Relaxed crystal structures

Mg8Mn3O11 (R-3m), relaxed in r2SCAN+U:
{"group": "R-3m", "cell": {"a": 3.013, "c": 81.913}, "sites": [["Mg", "6c", 0, 0, 0.1814], ["Mg", "6c", 0, 0, 0.2728], ["Mg", "6c", 0, 0, 0.3643], ["Mg", "6c", 0, 0, 0.4557], ["Mn", "3a", 0, 0, 0], ["Mn", "6c", 0, 0, 0.0914], ["O", "3b", 0, 0, 0.5], ["O", "6c", 0, 0, 0.0457], ["O", "6c", 0, 0, 0.1372], ["O", "6c", 0, 0, 0.2254], ["O", "6c", 0, 0, 0.3168], ["O", "6c", 0, 0, 0.4083]]}

Mn3CrO6 (Ia-3), relaxed in HSE06:
{"group": "Ia-3", "cell": {"a": 9.363}, "sites": [["Cr", "8a", 0, 0, 0], ["Mn", "24d", 0.2853, 0, 0.25], ["O", "48e", 0.1262, 0.1481, -0.0822]]}

LaMn7O12 (C2/m), relaxed in r2SCAN+U:
{"group": "I2/m", "cell": {"a": 7.477, "b": 7.473, "c": 7.522, "beta": 90.43}, "sites": [["La", "2a", 0, 0, 0], ["Mn", "2b", 0, 0.5, 0], ["Mn", "2d", 0.5, 0, 0], ["Mn", "2c", 0.5, 0.5, 0], ["Mn", "4f", 0.25, 0.25, 0.75], ["Mn", "4e", 0.25, 0.25, 0.25], ["O", "4i", 0.3075, 0, 0.1726], ["O", "4i", 0.3103, 0, -0.1776], ["O", "8j", -0.0031, 0.1758, 0.3095], ["O", "8j", 0.1754, 0.3096, 0.0081]]}

MgMn2Fe3O8 (Cm), relaxed in r2SCAN+U:
{"group": "Im", "cell": {"a": 5.946, "b": 5.954, "c": 8.685, "beta": 89.48}, "sites": [["Mg", "2a", 0, 0, 0], ["Mn", "2a", 0.5091, 0, 0.247], ["Mn", "2a", 0.2564, 0, 0.6236], ["Fe", "2a", 0.7551, 0, 0.6237], ["Fe", "4b", 0.0036, 0.7495, 0.3728], ["O", "2a", 0.7711, 0, 0.39], ["O", "2a", 0.2253, 0, 0.3699], ["O", "4b", 0.5149, 0.2776, 0.1105], ["O", "2a", 0.7392, 0, 0.8586], ["O", "2a", 0.2784, 0, 0.8772], ["O", "4b", -0.0055, 0.2742, 0.1341]]}

MgMn3Fe8O16 (P-4m2), relaxed in r2SCAN+U:
{"group": "P-4m2", "cell": {"a": 6.022, "c": 8.517}, "sites": [["Mg", "1a", 0, 0, 0], ["Mn", "1c", 0.5, 0.5, 0.5], ["Mn", "2g", 0, 0.5, 0.7497], ["Fe", "4j", 0.2493, 0, 0.6262], ["Fe", "4k", 0.249, 0.5, 0.124], ["O", "4j", 0.228, 0, 0.3867], ["O", "4j", 0.2694, 0, 0.8659], ["O", "4k", 0.2728, 0.5, 0.8857], ["O", "4k", 0.2275, 0.5, 0.363]]}

MnCrO3 (Cc), relaxed in r2SCAN+U:
{"group": "Cc", "cell": {"a": 8.816, "b": 4.956, "c": 5.545, "beta": 124.62}, "sites": [["Mn", "4a", 0.35, 0.25, 0.05], ["Cr", "4a", 0.1552, 0.2483, 0.4571], ["O", "4a", 0.4073, 0.4087, 0.7366], ["O", "4a", 0.1007, 0.4091, 0.74], ["O", "4a", 0.2514, -0.0444, 0.7647]]}

Mg2Mn3Fe7O16 (Cm), relaxed in r2SCAN+U:
{"group": "Cm", "cell": {"a": 10.374, "b": 6, "c": 10.412, "beta": 109.12}, "sites": [["Mg", "2a", 0, 0, 0], ["Mg", "2a", 0.4951, 0, 0.4976], ["Fe", "2a", 0.1247, 0, 0.3799], ["Mn", "2a", 0.6198, 0, 0.876], ["Mn", "2a", 0.8134, 0, 0.4389], ["Mn", "2a", 0.5632, 0, 0.1875], ["Fe", "2a", 0.3104, 0, 0.9376], ["Fe", "2a", 0.0582, 0, 0.6872], ["Fe", "4b", 0.8159, 0.7509, 0.1868], ["Fe", "4b", 0.3063, 0.7465, 0.6875], ["O", "2a", 0.1911, 0, 0.5785], ["O", "2a", 0.9295, 0, 0.2914], ["O", "4b", 0.2054, 0.276, 0.3149], ["O", "2a", 0.6852, 0, 0.0833], ["O", "2a", 0.4159, 0, 0.8031], ["O", "4b", 0.6877, 0.2735, 0.8079], ["O", "2a", 0.9297, 0, 0.7973], ["O", "2a", 0.4427, 0, 0.294], ["O", "2a", 0.6948, 0, 0.5767], ["O", "2a", 0.2025, 0, 0.0714], ["O", "4b", 0.9267, 0.2244, 0.5627], ["O", "4b", 0.4291, 0.2306, 0.0625]]}

Mg2Mn3Fe7O16 (Pm), relaxed in r2SCAN+U:
{"group": "Pm", "cell": {"a": 6.043, "b": 6.033, "c": 8.42, "beta": 89.83}, "sites": [["Mg", "1a", 0, 0, 0], ["Mg", "1b", 0.5002, 0.5, 0.4978], ["Mn", "1a", 0.4946, 0, 0.2466], ["Fe", "1b", -0.0067, 0.5, 0.7489], ["Mn", "1a", 0.2532, 0, 0.6233], ["Mn", "1a", 0.7457, 0, 0.6262], ["Fe", "1b", 0.2454, 0.5, 0.1235], ["Fe", "1b", 0.7476, 0.5, 0.1237], ["Fe", "2c", -0.0025, 0.7484, 0.3751], ["Fe", "2c", 0.4947, 0.2475, 0.868], ["O", "1a", 0.7644, 0, 0.3975], ["O", "1a", 0.2106, 0, 0.3718], ["O", "2c", 0.4981, 0.2763, 0.1094], ["O", "1b", 0.2557, 0.5, 0.8772], ["O", "1b", 0.7358, 0.5, 0.8791], ["O", "2c", -0.0081, 0.2488, 0.6145], ["O", "1a", 0.7335, 0, 0.8553], ["O", "1a", 0.277, 0, 0.8784], ["O", "2c", -0.0055, 0.2714, 0.1317], ["O", "1b", 0.229, 0.5, 0.3624], ["O", "1b", 0.7669, 0.5, 0.3613], ["O", "2c", 0.5056, 0.2389, 0.6371]]}

MgMn3Fe8O16 (Pm), relaxed in r2SCAN+U:
{"group": "Pm", "cell": {"a": 6.006, "b": 6, "c": 8.517, "beta": 89.87}, "sites": [["Fe", "1a", 0, 0, 0], ["Mn", "1b", 0.499, 0.5, 0.5018], ["Mn", "1b", -0.0035, 0.5, 0.7469], ["Mn", "1a", 0.4941, 0, 0.2496], ["Fe", "1b", 0.2499, 0.5, 0.1234], ["Fe", "1b", 0.7449, 0.5, 0.1237], ["Mg", "1a", 0.2466, 0, 0.6247], ["Fe", "1a", 0.7482, 0, 0.6232], ["Fe", "2c", -0.0013, 0.2473, 0.3785], ["Fe", "2c", 0.4971, 0.2515, 0.8727], ["O", "1a", 0.2198, 0, 0.38], ["O", "1a", 0.7661, 0, 0.3843], ["O", "2c", -0.0084, 0.2302, 0.6104], ["O", "1a", 0.263, 0, 0.877], ["O", "1a", 0.7385, 0, 0.8733], ["O", "2c", -0.0027, 0.2627, 0.1266], ["O", "1b", 0.2686, 0.5, 0.8858], ["O", "1b", 0.7258, 0.5, 0.8872], ["O", "2c", 0.4973, 0.2731, 0.1131], ["O", "1b", 0.2254, 0.5, 0.3588], ["O", "1b", 0.7706, 0.5, 0.3573], ["O", "2c", 0.5021, 0.2285, 0.6427]]}

MgMn3Fe8O16 (R3m), relaxed in r2SCAN+U:
{"group": "R3m", "cell": {"a": 6.006, "c": 29.449}, "sites": [["Fe", "3a", 0, 0, 0.0625], ["Mn", "3a", 0, 0, 0.5631], ["Mn", "3a", 0, 0, 0.9386], ["Mn", "3a", 0, 0, 0.4397], ["Fe", "3a", 0, 0, 0.2498], ["Mg", "3a", 0, 0, 0.7517], ["Fe", "9b", 0.4989, 0.5011, 0.0012], ["Fe", "9b", 0.4978, 0.5022, 0.5], ["O", "3a", 0, 0, 0.1271], ["O", "3a", 0, 0, 0.6327], ["O", "3a", 0, 0, 0.8709], ["O", "3a", 0, 0, 0.371], ["O", "9b", -0.1733, 0.1733, 0.0406], ["O", "9b", -0.1825, 0.1825, 0.5403], ["O", "9b", 0.1819, -0.1819, 0.9614], ["O", "9b", 0.1803, -0.1803, 0.4624]]}
